Relaxed point defects in Ca3Al3SbSi2O14 (P321)

Each is one defect in a periodic cell, named by the atoms that it adds and removes. Nearby atoms may have rearranged, and its site needn't be the most stable one. Unless it was free, the lattice is the bulk crystal's, which may come from another functional.

One interstitial Ag atom (AgAl9Ca9O42Sb3Si6, charge +1), loosely relaxed in r2SCAN:
70
Lattice="4.0095 -6.9446 4.9198 -8.0189 0 4.9198 -4.0095 -6.9446 -4.9198" pbc="T T T"
Al -6.024 -7.017 -2.461
Al -3.042 -5.234 -2.51
Al -2.976 -8.812 -2.437
O -1.55 -4.701 -1.69
O -3.45 -10.308 -1.554
O -7.005 -5.865 -1.562
O -5.198 -7.97 -1.223
O -2.551 -7.673 -1.161
O -4.137 -5.38 -1.141
Ca -1.581 -10.967 0.042
Ca -0.626 -7.094 0.022
Sb -4.006 -6.958 -0.008
Ca -8.573 -6.824 -0.009
Ca -5.717 -4.04 0
Ca -1.821 -2.954 -0.045
Ca -5.198 -10.025 0.093
O -7.978 -4.641 1.021
O -3.9 -11.632 1.111
O -0.23 -4.727 1.132
O -0.038 -1.731 1.082
O -4.135 -8.489 1.234
O -10.532 -6.399 1.189
O -2.57 -6.294 1.151
O -5.325 -6.064 1.162
O -1.134 -13.017 1.262
O -3.059 -1.061 1.395
O 0.541 -10.693 1.537
O -5.506 -2.107 1.474
O -1.487 -9.1 1.599
O 0.91 -8.127 1.598
O -9.49 -9.43 1.72
O -7.321 -7.961 1.712
O -3.399 -3.632 1.689
O -7.075 -10.558 1.869
Si -4.009 -2.176 2.125
Si 0.001 -9.318 2.252
Si -7.995 -9.286 2.391
Al -3.018 -5.204 2.433
Al -6.981 -1.767 2.413
Al -2.955 -8.729 2.497
Al 1.955 -7.006 2.474
Al -6.119 -6.914 2.489
Al -6.892 -12.222 2.572
Si -8.066 -4.611 2.612
Si -3.912 -11.626 2.716
Si -0.097 -4.729 2.725
O -3.359 -10.224 3.347
O 0.802 -5.951 3.314
O -7.417 -3.246 3.27
O -5.377 -11.864 3.408
O -7.208 -5.799 3.377
O -1.569 -4.864 3.428
O -6.582 -0.552 3.618
O -4.292 -5.446 3.655
O -4.026 -1.782 3.672
O -8.166 -12.339 3.779
O -5.375 -7.883 3.763
O 2.726 -7.897 3.768
O -2.614 -7.575 3.754
O -0.007 -9.334 3.851
O -8.039 -9.271 3.99
Ag -3.802 -3.587 4.713
Ca -5.746 -9.915 4.916
Sb -4.079 -6.964 4.919
Ca -0.665 -6.971 4.888
Sb -7.978 -0.073 4.921
Ca -6.361 -4.197 5.069
O -2.625 -6.223 6.03
O -4.208 -8.513 6.102
O -5.371 -6.029 6.093

One interstitial Ag atom (AgAl9Ca9O42Sb3Si6, charge +3), loosely relaxed in r2SCAN:
70
Lattice="4.0095 -6.9446 4.9198 -8.0189 0 4.9198 -4.0095 -6.9446 -4.9198" pbc="T T T"
Al -5.949 -7.14 -2.679
Al -3.012 -8.684 -2.47
Al -2.998 -5.156 -2.46
O -7.471 -6.129 -1.857
O -1.436 -4.73 -1.756
O -3.419 -10.144 -1.58
O -2.55 -7.566 -1.19
O -5.489 -7.504 -0.956
O -4.059 -5.284 -1.023
Ag -6.611 -6.043 -0.07
Ca -5.448 -3.447 -0.118
Sb -0.126 -13.788 0.007
Ca -1.755 -10.837 0.001
Ca -8.951 -7.395 0.008
Ca -1.747 -2.974 0
Ca -5.741 -9.929 0.07
Ca -0.556 -7.02 0.051
Sb -3.813 -6.898 0.082
O -4.118 -11.565 0.965
O -7.832 -4.844 1.003
O -0.012 -4.473 1.033
O -1.382 -12.818 1.184
O -4.133 -8.497 1.159
O -10.662 -6.316 1.177
O -2.469 -6.274 1.283
O -5.248 -6.059 1.348
O -7.536 -10.654 1.531
O -9.564 -9.071 1.547
O 0.939 -8.077 1.507
O -0.438 -1.319 1.482
O -3.091 -1.246 1.498
O 0.539 -10.651 1.575
O -1.479 -9.032 1.584
O -7.119 -8.096 1.592
O -3.528 -3.739 1.569
O -5.492 -2.04 1.657
Si -8.065 -9.284 2.243
Si 0.022 -9.234 2.203
Si -4.018 -2.341 2.273
Al -2.991 -8.789 2.495
Al 1.927 -6.955 2.467
Al -2.993 -5.129 2.516
Al -7.031 -1.855 2.49
Si -4.122 -11.604 2.558
Al -6.026 -7.109 2.605
Si -0.033 -4.555 2.636
Si -7.915 -4.754 2.664
O -3.232 -10.408 3.221
O 0.799 -5.831 3.236
O -5.593 -11.579 3.254
O -1.523 -4.66 3.328
O -7.232 -3.415 3.268
O -7.152 -6.002 3.385
O -8.243 -12.26 3.736
O -5.166 -8.077 3.742
O -4.185 -5.563 3.723
O -8.069 -9.243 3.838
O 0.12 -9.187 3.799
O 2.616 -7.845 3.832
O -6.774 -0.735 3.804
O -2.486 -7.822 3.881
O -3.963 -2.357 3.871
Ca -5.87 -9.922 4.929
Ca -0.561 -6.864 4.934
Sb -3.954 -7.087 4.976
Ca -5.685 -4.133 4.96
O -4.197 -8.66 6.134
O -2.553 -6.334 6.123
O -5.231 -6.103 6.115
Al -3.073 -5.173 7.338

One interstitial Ag atom (AgAl9Ca9O42Sb3Si6, charge -1), loosely relaxed in r2SCAN:
70
Lattice="4.0095 -6.9446 4.9198 -8.0189 0 4.9198 -4.0095 -6.9446 -4.9198" pbc="T T T"
Al -2.926 -8.711 -2.477
Al -3.009 -5.148 -2.526
Al -6.185 -6.832 -2.383
O -3.203 -10.255 -1.667
O -1.523 -4.691 -1.709
O -7.245 -5.673 -1.569
O -4.277 -5.359 -1.34
O -2.578 -7.601 -1.177
O -5.387 -7.77 -1.139
Ca -1.717 -10.995 -0.055
Sb -4.015 -6.831 -0.078
Ca -5.802 -9.63 0.031
Ca -8.727 -7.034 0.016
Ca -0.572 -6.918 -0.034
Ca -5.743 -3.99 0.012
Ca -1.625 -3.213 0.098
Sb -0.165 -0.146 0.122
O -2.539 -5.935 0.814
O -8.1 -4.564 0.947
O 0.016 -4.624 1.004
O -5.372 -5.976 1.061
O -1.437 -12.972 1.176
O -3.968 -11.166 1.171
O -4.172 -8.32 1.196
O -10.693 -6.401 1.234
O 0.587 -10.689 1.407
O -1.536 -9.208 1.415
O -0.296 -1.662 1.358
O -7.433 -10.743 1.622
O -9.446 -9.054 1.565
O -7.042 -8.149 1.555
O 0.788 -8.072 1.635
O -5.531 -2.225 1.569
O -3.346 -3.651 1.653
O -3.232 -1.043 1.713
Si -0.072 -9.373 2.103
Si -7.978 -9.309 2.25
Si -4.052 -2.34 2.294
Al -2.889 -8.576 2.365
Al -6.006 -6.923 2.405
Al -2.892 -5.31 2.449
Si -8.034 -4.59 2.545
Si 0.088 -4.628 2.607
Al -6.957 -12.093 2.718
Si -4.014 -11.297 2.778
O -2.284 -7.114 3.093
O -7.284 -5.924 3.149
O 0.918 -5.889 3.218
O -7.333 -3.285 3.191
O -1.439 -4.553 3.262
O -5.519 -11.34 3.415
O -3.302 -9.955 3.432
O -4.34 -5.32 3.51
O -0.145 -9.545 3.698
O -8.254 -12.488 3.803
O -8.009 -9.301 3.844
O -5.35 -7.851 3.755
O -4.07 -2.283 3.902
O 2.375 -7.916 3.999
O -6.722 -1.036 4.151
Ca 0.05 -7.536 4.534
Ca -5.749 -3.902 4.823
Sb -4.057 -6.82 4.879
Ca -5.684 -9.73 5.052
Ag -1.6 -5.581 5.275
O -5.443 -5.919 6.004
O -4.529 -8.301 6.569
O -2.322 -6.652 7.032
Al -5.874 -7.097 7.28
Al -2.939 -8.494 7.392

One interstitial Ag atom (AgAl9Ca9O42Sb3Si6, atomic moments summing to 0.8 μB), loosely relaxed in r2SCAN:
70
Lattice="4.0095 -6.9446 4.9198 -8.0189 0 4.9198 -4.0095 -6.9446 -4.9198" pbc="T T T"
Al -6.005 -6.989 -2.49
Al -2.991 -5.18 -2.502
Al -3.016 -8.79 -2.381
O -1.525 -4.618 -1.691
O -7.061 -5.89 -1.627
O -3.471 -10.308 -1.522
O -5.071 -7.986 -1.37
O -4.129 -5.37 -1.187
O -2.493 -7.666 -1.143
Sb -3.991 -6.957 -0.054
Ca -1.845 -2.89 -0.082
Ca -1.573 -10.965 0.022
Ca -0.543 -7.063 -0.018
Ca -5.713 -4.026 0.013
Ca -5.389 -9.902 0.07
Ca -8.487 -6.867 0.061
O -5.53 -6.19 0.873
O -7.987 -4.613 0.998
O -4.02 -11.573 1.101
O -2.54 -6.306 1.071
O -0.002 -1.786 1.066
O -1.158 -13.027 1.195
O -4.138 -8.474 1.211
O -10.524 -6.383 1.236
O -0.304 -4.731 1.209
O 0.539 -10.669 1.541
O -3.052 -1.091 1.466
O -1.496 -9.101 1.58
O 0.891 -8.096 1.627
O -3.308 -3.649 1.597
O -5.428 -2.156 1.573
O -7.108 -10.572 1.792
O -9.494 -9.369 1.765
O -7.274 -7.941 1.793
Si -0.018 -9.297 2.25
Si -3.927 -2.264 2.208
Al -2.963 -5.22 2.34
Si -7.978 -9.274 2.394
Al -2.959 -8.709 2.488
Al 1.923 -6.952 2.504
Al -5.999 -6.791 2.506
Al -6.852 -12.167 2.59
Si -8.038 -4.529 2.59
Si -3.941 -11.597 2.701
Si -0.138 -4.734 2.802
O -4.507 -5.593 3.097
O -7.42 -3.142 3.196
O -3.308 -10.227 3.328
O 0.748 -5.958 3.404
O -7.206 -5.724 3.357
O -5.38 -11.779 3.46
O -1.634 -4.856 3.482
O -2.579 -7.566 3.744
O -8.104 -12.369 3.789
O -5.406 -7.9 3.783
O 2.751 -7.852 3.765
O -3.801 -2.073 3.799
O -6.451 -0.726 3.844
O -0.021 -9.317 3.851
O -8.012 -9.346 3.994
Ag -3.938 -4.095 4.68
Ca -5.722 -9.874 4.95
Sb -4.113 -6.884 4.921
Sb -7.926 -0.091 4.937
Ca -0.692 -7.039 4.967
Ca -6.534 -3.906 5.146
O -4.234 -8.48 6.094
O -5.536 -5.914 6.122
O -2.534 -6.549 6.4
Al -2.917 -8.529 7.282

One interstitial Ag atom (AgAl9Ca9O42Sb3Si6, charge +2, atomic moments summing to 0.9 μB), loosely relaxed in r2SCAN:
70
Lattice="4.0095 -6.9446 4.9198 -8.0189 0 4.9198 -4.0095 -6.9446 -4.9198" pbc="T T T"
Al -5.978 -7.12 -2.637
Al -3.009 -8.68 -2.472
Al -2.987 -5.168 -2.425
O -3.4 -10.163 -1.608
O -1.472 -4.758 -1.611
O -2.568 -7.573 -1.182
O -4.123 -5.318 -1.057
O -5.474 -7.621 -0.98
Ca -5.417 -3.479 -0.131
Sb -0.11 -13.794 0.018
Ca -1.755 -10.846 -0.011
Ca -5.741 -9.912 0.039
Ca -8.921 -7.389 0.013
Ca -0.58 -7.002 0.037
Ag -6.675 -5.955 -0.048
Ca -1.725 -2.949 0.033
Sb -3.891 -6.933 0.072
O -4.122 -11.524 0.916
O 0.013 -4.511 1.023
O -8.007 -4.737 1.074
O -1.389 -12.841 1.168
O -4.123 -8.542 1.166
O -10.652 -6.317 1.199
O -2.493 -6.316 1.258
O -5.183 -6.066 1.383
O -0.404 -1.347 1.434
O -7.534 -10.652 1.531
O -9.557 -9.067 1.546
O 0.94 -8.064 1.503
O -3.058 -1.283 1.494
O 0.602 -10.651 1.589
O -1.454 -9.061 1.584
O -7.125 -8.094 1.607
O -3.541 -3.754 1.554
O -5.492 -2.048 1.644
Si 0.052 -9.239 2.195
Si -8.064 -9.286 2.252
Si -4.016 -2.353 2.263
Si -4.101 -11.612 2.509
Al -2.968 -8.791 2.481
Al 1.929 -6.953 2.465
Al -3.02 -5.164 2.484
Al -7.025 -1.842 2.494
Al -6.034 -7.08 2.59
Si -0.032 -4.571 2.624
Si -7.979 -4.714 2.706
O -3.459 -13.075 2.968
O -5.57 -11.57 3.223
O -3.226 -10.41 3.208
O 0.789 -5.846 3.246
O -1.535 -4.655 3.276
O -7.285 -3.374 3.315
O -7.159 -5.966 3.37
O -8.216 -12.258 3.747
O -8.088 -9.261 3.845
O 0.134 -9.188 3.795
O -5.194 -8.033 3.765
O 2.636 -7.839 3.818
O -4.142 -5.509 3.782
O -6.75 -0.718 3.803
O -2.492 -7.806 3.868
O -3.996 -2.366 3.86
Ca -5.77 -9.964 4.941
Sb -3.956 -7.062 4.977
Ca -0.551 -6.869 4.959
Ca -5.686 -4.123 4.958
O -4.189 -8.63 6.139
O -2.545 -6.34 6.135
O -5.229 -6.083 6.13
Al -3.058 -5.164 7.34

One interstitial Cu atom (Al9Ca9CuO42Sb3Si6, charge +1), loosely relaxed in r2SCAN:
70
Lattice="4.0095 -6.9446 4.9198 -8.0189 0 4.9198 -4.0095 -6.9446 -4.9198" pbc="T T T"
Al -6.044 -6.948 -2.461
Al -3.063 -5.175 -2.495
Al -3.029 -8.738 -2.428
O -1.572 -4.688 -1.658
O -3.466 -10.244 -1.551
O -7.096 -5.833 -1.58
O -5.213 -7.891 -1.219
O -2.563 -7.622 -1.144
O -4.182 -5.334 -1.142
Ca -1.617 -10.919 0.02
Ca -0.641 -7.029 0.023
Sb -4.016 -6.907 0.009
Ca -8.616 -6.823 -0.016
Ca -5.744 -3.985 0.027
Ca -1.826 -2.916 -0.033
Ca -5.296 -9.946 0.053
O -8.021 -4.628 1.029
O -3.938 -11.547 1.092
O -0.194 -4.694 1.135
O -0.127 -1.649 1.123
O -1.195 -12.953 1.228
O -4.169 -8.449 1.235
O -10.572 -6.342 1.203
O -2.58 -6.252 1.171
O -5.314 -6.001 1.207
O -3.105 -1.033 1.472
O 0.533 -10.632 1.556
O -7.237 -10.546 1.643
O -1.505 -9.046 1.586
O 0.884 -8.063 1.598
O -5.509 -2.11 1.564
O -9.559 -9.317 1.676
O -7.32 -7.932 1.668
O -3.389 -3.618 1.672
Si -4.004 -2.195 2.193
Si -8.047 -9.251 2.301
Si -0.023 -9.257 2.257
Al -6.952 -12.106 2.508
Al -2.975 -8.677 2.491
Al 1.939 -6.955 2.487
Al -6.148 -6.892 2.478
Al -3.013 -5.165 2.469
Si -8.096 -4.59 2.623
Si -3.956 -11.553 2.696
Si -0.085 -4.679 2.731
O -3.356 -10.176 3.349
O 0.819 -5.887 3.347
O -7.463 -3.225 3.282
O -5.451 -11.717 3.353
O -7.223 -5.777 3.373
O -1.553 -4.827 3.432
O -2.631 -7.502 3.739
O -6.569 -0.602 3.711
O -8.171 -12.308 3.755
O 2.726 -7.867 3.754
O -5.37 -7.804 3.766
O -4.226 -5.297 3.782
O -3.955 -1.926 3.78
O -8.013 -9.292 3.903
O -0.036 -9.259 3.858
Cu -3.84 -3.592 4.627
Ca -5.768 -9.858 4.923
Sb -4.075 -6.914 4.945
Ca -0.661 -6.937 4.913
Sb -8.001 -0.022 4.924
Ca -6.314 -4.139 5.055
O -4.201 -8.491 6.093
O -2.613 -6.248 6.091
O -5.368 -5.989 6.117
Al -2.999 -8.682 7.366

One interstitial Cu atom (Al9Ca9CuO42Sb3Si6, charge +3), loosely relaxed in r2SCAN:
70
Lattice="4.0095 -6.9446 4.9198 -8.0189 0 4.9198 -4.0095 -6.9446 -4.9198" pbc="T T T"
Al -5.937 -7.096 -2.646
Al -2.994 -8.667 -2.472
Al -2.986 -5.131 -2.513
O -7.368 -6.079 -1.731
O -3.387 -10.128 -1.569
O -2.538 -7.556 -1.183
O -4.01 -5.256 -1.056
O -5.506 -7.44 -0.91
Cu -6.553 -6.13 -0.078
Ca -5.431 -3.538 -0.072
Ca -1.733 -10.835 0.004
Ca -8.938 -7.318 -0.009
Ca -0.541 -7.031 0.042
Ca -1.776 -2.977 -0.015
Ca -5.735 -9.879 0.081
Sb -3.804 -6.858 0.068
O -7.771 -5.105 0.891
O -4.093 -11.581 1.043
O -0.013 -4.398 1.024
O -10.67 -6.315 1.15
O -1.372 -12.807 1.175
O -4.147 -8.427 1.189
O -5.313 -6.016 1.234
O -2.46 -6.206 1.254
O -7.512 -10.645 1.53
O 0.498 -10.634 1.542
O -9.547 -9.041 1.537
O -7.085 -8.104 1.54
O 0.924 -8.078 1.525
O -0.446 -1.305 1.518
O -3.079 -1.195 1.52
O -1.505 -9.009 1.585
O -3.534 -3.707 1.565
O -5.466 -1.967 1.6
Si -8.049 -9.262 2.216
Si -0.009 -9.229 2.211
Si -4.016 -2.299 2.263
Al -7.053 -12.089 2.432
Al -7.008 -1.861 2.443
Al -3.005 -8.753 2.523
Al -5.985 -7.102 2.542
Al 1.917 -6.933 2.458
Al -2.983 -5.093 2.519
Si -7.868 -4.832 2.548
Si -4.084 -11.593 2.64
Si -0.031 -4.515 2.628
O -9.409 -4.685 3.023
O -7.109 -3.504 3.062
O 0.773 -5.814 3.212
O -5.572 -11.611 3.311
O -3.237 -10.357 3.281
O -1.523 -4.595 3.327
O -7.162 -6.06 3.352
O -8.245 -12.305 3.705
O -5.149 -8.067 3.709
O -4.218 -5.54 3.676
O -8.046 -9.229 3.814
O 0.084 -9.215 3.807
O 2.577 -7.841 3.833
O -2.488 -7.72 3.852
O -3.977 -2.335 3.86
O -6.8 -0.859 3.86
Ca -5.903 -9.864 4.922
Sb 3.87 -6.875 4.926
Ca -5.7 -4.086 4.917
Sb -3.972 -7.051 4.958
Ca -0.564 -6.866 4.951
O -4.202 -8.638 6.114
O -2.584 -6.33 6.146
O -5.293 -6.092 6.059

One interstitial Cu atom (Al9Ca9CuO42Sb3Si6, charge -1), loosely relaxed in r2SCAN:
70
Lattice="4.0095 -6.9446 4.9198 -8.0189 0 4.9198 -4.0095 -6.9446 -4.9198" pbc="T T T"
Al -3.138 -5.139 -2.575
Al -3.11 -8.635 -2.428
Al -5.933 -6.773 -2.441
O -4.72 -5.299 -1.851
O -3.236 -10.262 -1.693
O -7.323 -5.894 -1.59
O -1.73 -4.781 -1.538
O -5.083 -8.003 -1.432
O -2.466 -7.619 -1.142
Ca -5.44 -3.48 -0.25
Ca -1.679 -10.909 -0.008
Ca -5.723 -9.812 0.026
Sb -3.982 -6.874 0.002
Ca -1.667 -2.989 -0.002
Ca -8.859 -7.213 0.091
Ca -0.713 -7.013 0.151
Cu -6.647 -5.729 0.188
O -1.588 -13.112 0.831
O -0.12 -4.671 1.04
O -0.138 -1.678 1.047
O -3.96 -11.556 1.053
O -8.352 -4.822 1.134
O -4.191 -8.534 1.165
O -10.77 -6.388 1.18
O 0.689 -10.606 1.395
O -7.528 -10.616 1.547
O 0.948 -8.056 1.46
O -1.423 -9.124 1.612
O -9.528 -8.99 1.594
O -7.09 -8.059 1.62
O -5.502 -5.644 1.637
O -3.292 -3.681 1.632
O -2.47 -6.644 1.717
O -5.459 -2.248 1.699
O -3.147 -1.052 1.718
Si 0.11 -9.276 2.14
Si -8.052 -9.235 2.267
Si -3.946 -2.319 2.33
Al -7.015 -12.048 2.443
Al -2.908 -8.476 2.41
Al -7.011 -1.931 2.492
Si -4.017 -11.472 2.65
Al -6.146 -6.914 2.628
Al -2.925 -5.168 2.554
Si 0.002 -4.627 2.634
Si -8.223 -4.771 2.738
O -5.541 -11.503 3.245
O 0.818 -5.917 3.233
O -3.314 -10.143 3.264
O -7.471 -3.429 3.315
O -7.452 -6.031 3.443
O -1.442 -4.659 3.403
O 2.733 -7.971 3.601
O -8.175 -12.347 3.712
O 0.257 -9.318 3.737
O -6.625 -0.761 3.738
O -5.177 -7.819 3.767
O -7.987 -9.29 3.858
O -4.011 -5.359 3.908
O -3.994 -2.369 3.935
O -2.381 -7.818 4.017
Sb 3.906 -7.018 4.836
Ca -5.681 -9.841 4.871
Sb -3.873 -6.982 4.992
Ca -5.638 -3.997 4.962
Ca -0.432 -6.767 5.056
O -4.112 -8.595 6.097
O -5.221 -6.04 6.101
O -2.475 -6.272 6.176
Al -6.059 -6.964 7.319

One interstitial Cu atom (Al9Ca9CuO42Sb3Si6, atomic moments summing to 0.8 μB), loosely relaxed in r2SCAN:
70
Lattice="4.0095 -6.9446 4.9198 -8.0189 0 4.9198 -4.0095 -6.9446 -4.9198" pbc="T T T"
Al -2.98 -8.69 -2.497
Al -3.029 -5.186 -2.493
Al -6.047 -6.884 -2.429
O -3.291 -10.224 -1.664
O -7.313 -5.881 -1.616
O -4.473 -5.35 -1.493
O -1.633 -4.818 -1.438
O -5.358 -7.901 -1.167
O -2.529 -7.581 -1.227
Ca -5.415 -3.482 -0.299
Ca -1.709 -10.91 -0.004
Ca -5.712 -9.893 0.042
Ca -8.787 -7.342 -0.011
Sb -4.03 -6.905 -0.01
Ca -1.669 -2.931 0.024
Ca -0.684 -6.988 0.054
Cu -6.949 -5.469 0.32
O -1.451 -13.008 1.038
O -3.995 -11.576 1.012
O -0.04 -4.652 1.035
O -4.2 -8.558 1.161
O -10.653 -6.356 1.168
O -8.396 -4.593 1.2
O -0.195 -1.575 1.173
O -5.386 -5.93 1.303
O -7.49 -10.651 1.546
O 0.703 -10.625 1.524
O -9.506 -9.078 1.525
O 0.949 -8.03 1.463
O -1.409 -9.127 1.599
O -7.125 -8.084 1.618
O -2.495 -6.626 1.589
O -3.332 -3.723 1.579
O -5.493 -2.263 1.659
O -3.162 -1.107 1.663
Si 0.117 -9.244 2.162
Si -8.04 -9.286 2.257
Si -3.982 -2.372 2.284
Al -7.014 -12.095 2.446
Al -2.91 -8.523 2.379
Al -6.09 -6.972 2.542
Al -2.921 -5.192 2.51
Al -7.016 -1.879 2.485
Si -4.028 -11.488 2.611
Si 0.021 -4.622 2.634
Si -8.168 -4.678 2.794
O -5.538 -11.523 3.238
O -3.292 -10.171 3.221
O 0.865 -5.877 3.265
O -7.276 -5.927 3.361
O -1.448 -4.705 3.359
O -7.453 -3.337 3.392
O -8.176 -12.312 3.743
O 2.719 -7.9 3.702
O -6.638 -0.711 3.734
O -8.06 -9.296 3.85
O 0.232 -9.198 3.765
O -5.216 -7.864 3.76
O -4.081 -5.419 3.798
O -4.032 -2.429 3.885
O -2.424 -7.797 3.951
Ca -5.712 -9.871 4.895
Sb 3.944 -6.95 4.896
Ca -5.664 -4.068 4.93
Sb -3.91 -6.997 4.964
Ca -0.487 -6.803 4.986
O -4.156 -8.567 6.12
O -2.494 -6.296 6.138
O -5.203 -6.031 6.111
Al -6.037 -6.956 7.34

One interstitial Cu atom (Al9Ca9CuO42Sb3Si6, charge +2, atomic moments summing to 1 μB), loosely relaxed in r2SCAN:
70
Lattice="4.0095 -6.9446 4.9198 -8.0189 0 4.9198 -4.0095 -6.9446 -4.9198" pbc="T T T"
Al -5.958 -7.087 -2.611
Al -2.993 -8.669 -2.473
Al -2.977 -5.139 -2.481
O -7.366 -6.069 -1.789
O -3.372 -10.147 -1.59
O -2.548 -7.565 -1.178
O -4.066 -5.295 -1.086
O -5.48 -7.563 -0.941
Cu -6.591 -6.111 -0.061
Ca -5.43 -3.596 -0.061
Sb -0.13 -13.818 0.008
Ca -1.74 -10.845 0.005
Ca -8.919 -7.288 0.002
Ca -0.561 -7.016 0.037
Ca -1.759 -2.963 0.01
Ca -5.72 -9.87 0.059
Sb -3.864 -6.893 0.064
O -4.101 -11.538 1.001
O -7.853 -5.029 0.956
O 0.005 -4.432 1.017
O -1.388 -12.834 1.159
O -4.128 -8.477 1.19
O -10.667 -6.305 1.163
O -2.479 -6.233 1.23
O -5.259 -6.021 1.26
O -7.511 -10.639 1.528
O 0.539 -10.641 1.547
O -9.542 -9.036 1.537
O 0.926 -8.077 1.527
O -0.41 -1.335 1.461
O -3.056 -1.22 1.51
O -1.483 -9.029 1.581
O -7.094 -8.089 1.561
O -3.54 -3.714 1.565
O -5.468 -1.975 1.584
Si -8.047 -9.259 2.222
Si 0.011 -9.243 2.211
Si -4.017 -2.302 2.256
Al -7.048 -12.084 2.43
Al -7.003 -1.839 2.443
Al -2.982 -8.76 2.511
Al -5.999 -7.058 2.537
Al 1.92 -6.938 2.457
Al -2.998 -5.121 2.496
Si -4.068 -11.599 2.599
Si -7.913 -4.793 2.579
Si -0.029 -4.533 2.62
O -9.439 -4.694 3.142
O -7.163 -3.455 3.113
O 0.768 -5.833 3.221
O -5.559 -11.599 3.28
O -3.233 -10.357 3.269
O -1.527 -4.6 3.292
O -7.162 -6.016 3.37
O -8.232 -12.292 3.714
O -5.179 -8.024 3.723
O -4.182 -5.491 3.729
O -8.05 -9.244 3.82
O 0.082 -9.235 3.81
O 2.602 -7.846 3.813
O -2.495 -7.704 3.835
O -6.772 -0.803 3.834
O -4.014 -2.32 3.852
Ca -5.853 -9.886 4.912
Ca -5.701 -4.082 4.914
Sb -3.975 -7.029 4.951
Ca -0.563 -6.871 4.965
O -4.192 -8.62 6.105
O -2.579 -6.331 6.148
O -5.286 -6.081 6.078

One interstitial C atom (Al9CCa9O42Sb3Si6, charge +2), loosely relaxed in r2SCAN:
70
Lattice="4.0095 -6.9446 4.9198 -8.0189 0 4.9198 -4.0095 -6.9446 -4.9198" pbc="T T T"
Al -6.055 -6.98 -2.48
Al -2.951 -5.117 -2.531
Al -3.005 -8.747 -2.37
O -1.428 -4.81 -1.639
O -3.56 -10.211 -1.525
O -7.027 -5.835 -1.544
O -5.218 -7.892 -1.241
O -2.515 -7.578 -1.16
O -4.094 -5.291 -1.179
Ca -2.01 -11.24 -0.078
Ca -0.659 -6.545 -0.096
Ca -5.713 -9.902 -0.012
Ca -8.598 -6.953 -0.013
Sb -3.989 -6.938 -0.029
Ca -5.878 -4.185 0.028
Ca -1.322 -3.03 0.051
Si -0.004 -9.259 0.942
O -4.015 -11.686 1.065
O -10.545 -6.285 1.144
O -5.313 -6.072 1.145
O -7.923 -4.596 1.062
O -0.002 -4.615 1.089
O -1.241 -12.987 1.2
O -4.189 -8.511 1.158
O -2.569 -6.294 1.175
O -0.033 -1.571 1.153
O 0.824 -10.558 1.415
O -1.556 -9.326 1.357
O 0.703 -7.904 1.444
O -3.24 -3.623 1.609
O -5.5 -2.318 1.619
O -3.246 -1.019 1.592
O -7.151 -10.51 1.881
O -9.496 -9.383 1.895
O -7.347 -7.916 1.861
Si -3.991 -2.32 2.271
Al -2.93 -8.744 2.37
Al 1.921 -6.988 2.398
Al -6.96 -1.761 2.444
Al -6.94 -12.156 2.532
Si -7.993 -9.266 2.485
Al -6.034 -6.912 2.517
Al -2.999 -5.168 2.453
Si -3.961 -11.648 2.662
Si -0.051 -4.65 2.687
Si -7.95 -4.576 2.66
O -3.396 -10.228 3.27
O 0.876 -5.851 3.315
O -5.402 -11.895 3.386
O -7.013 -5.7 3.375
O -1.514 -4.881 3.374
O -7.44 -3.193 3.375
O -2.595 -7.609 3.694
O -4.213 -5.378 3.702
O -6.565 -0.587 3.682
O -8.182 -12.282 3.769
O -5.325 -7.901 3.779
O 2.678 -7.857 3.751
C 0.505 -9.635 3.877
O -0.57 -9.23 3.899
O -3.979 -2.303 3.886
O -7.981 -9.246 4.172
Ca -5.307 -10.03 4.826
Sb -7.995 -13.879 4.902
Sb -4.024 -6.939 4.897
Ca -0.7 -6.757 4.93
Ca -5.694 -3.988 4.927
O -4.155 -8.499 6.106
O -2.595 -6.242 6.064
O -5.295 -6.011 6.091

One interstitial C atom (Al9CCa9O42Sb3Si6, charge +4), loosely relaxed in r2SCAN:
70
Lattice="4.0095 -6.9446 4.9198 -8.0189 0 4.9198 -4.0095 -6.9446 -4.9198" pbc="T T T"
Al -2.905 -8.775 -2.68
Al -6.088 -6.981 -2.497
Al -2.956 -5.108 -2.4
O -7.255 -5.924 -1.687
O -1.638 -4.535 -1.335
O -2.548 -7.89 -1.186
O -4.229 -5.431 -1.188
O -5.386 -7.882 -1.088
Sb -3.91 -7.04 -0.19
Ca -1.734 -10.95 -0.098
Ca -8.577 -7.152 -0.051
Ca -5.6 -3.738 -0.115
Sb 0.014 -13.785 0.03
Ca -5.708 -10.006 -0.04
Ca -0.593 -7.424 -0.023
Ca -2.089 -2.524 0.051
O 0.005 -4.974 0.702
O -4.038 -11.457 0.981
O -2.598 -6.302 1.012
O -1.393 -12.954 1.116
O -7.838 -4.542 1.219
O -0.266 -1.464 1.228
O -10.55 -6.296 1.298
O -5.961 -5.76 1.343
O -9.376 -8.992 1.439
O -4.345 -8.165 1.42
O -7.389 -10.625 1.541
O -1.504 -9.021 1.498
O 0.961 -8.186 1.511
O -3.561 -3.729 1.496
O 0.507 -10.681 1.607
O -3.229 -1.155 1.594
O -7.039 -8.019 1.731
C -7.064 -5.272 1.838
O -5.636 -2.292 1.8
Si -7.957 -9.257 2.248
Si -0.028 -9.271 2.214
Al -3.001 -5.192 2.311
Si -4.09 -2.378 2.282
Si 0.03 -4.782 2.396
Al -6.958 -12.11 2.467
Al -2.941 -8.71 2.48
Al -5.614 -7.235 2.451
Si -4.006 -11.563 2.602
Al -7.102 -1.803 2.685
O 0.804 -3.455 2.858
O -1.471 -4.728 3.039
O 0.785 -6.027 3.079
O -7.271 -5.659 3.128
O -3.269 -10.244 3.245
O -5.488 -11.595 3.297
O -4.291 -5.724 3.417
O -8.16 -12.255 3.745
O 2.818 -7.834 3.71
O -8.073 -9.37 3.837
O -0.069 -9.201 3.812
O -2.503 -7.684 3.818
O -7.324 -3.163 3.842
O -6.549 -0.529 3.771
O -3.868 -2.447 3.868
O -5.344 -8.027 3.953
Si -8.142 -4.502 4.048
Ca -0.566 -6.794 4.901
Ca -5.805 -9.97 5.006
Sb -3.959 -7.06 4.969
Ca -5.231 -3.963 4.954
O -2.54 -6.197 6.002
O -5.248 -6.014 6.017
O -4.209 -8.528 6.26
Al -5.965 -7.051 7.256
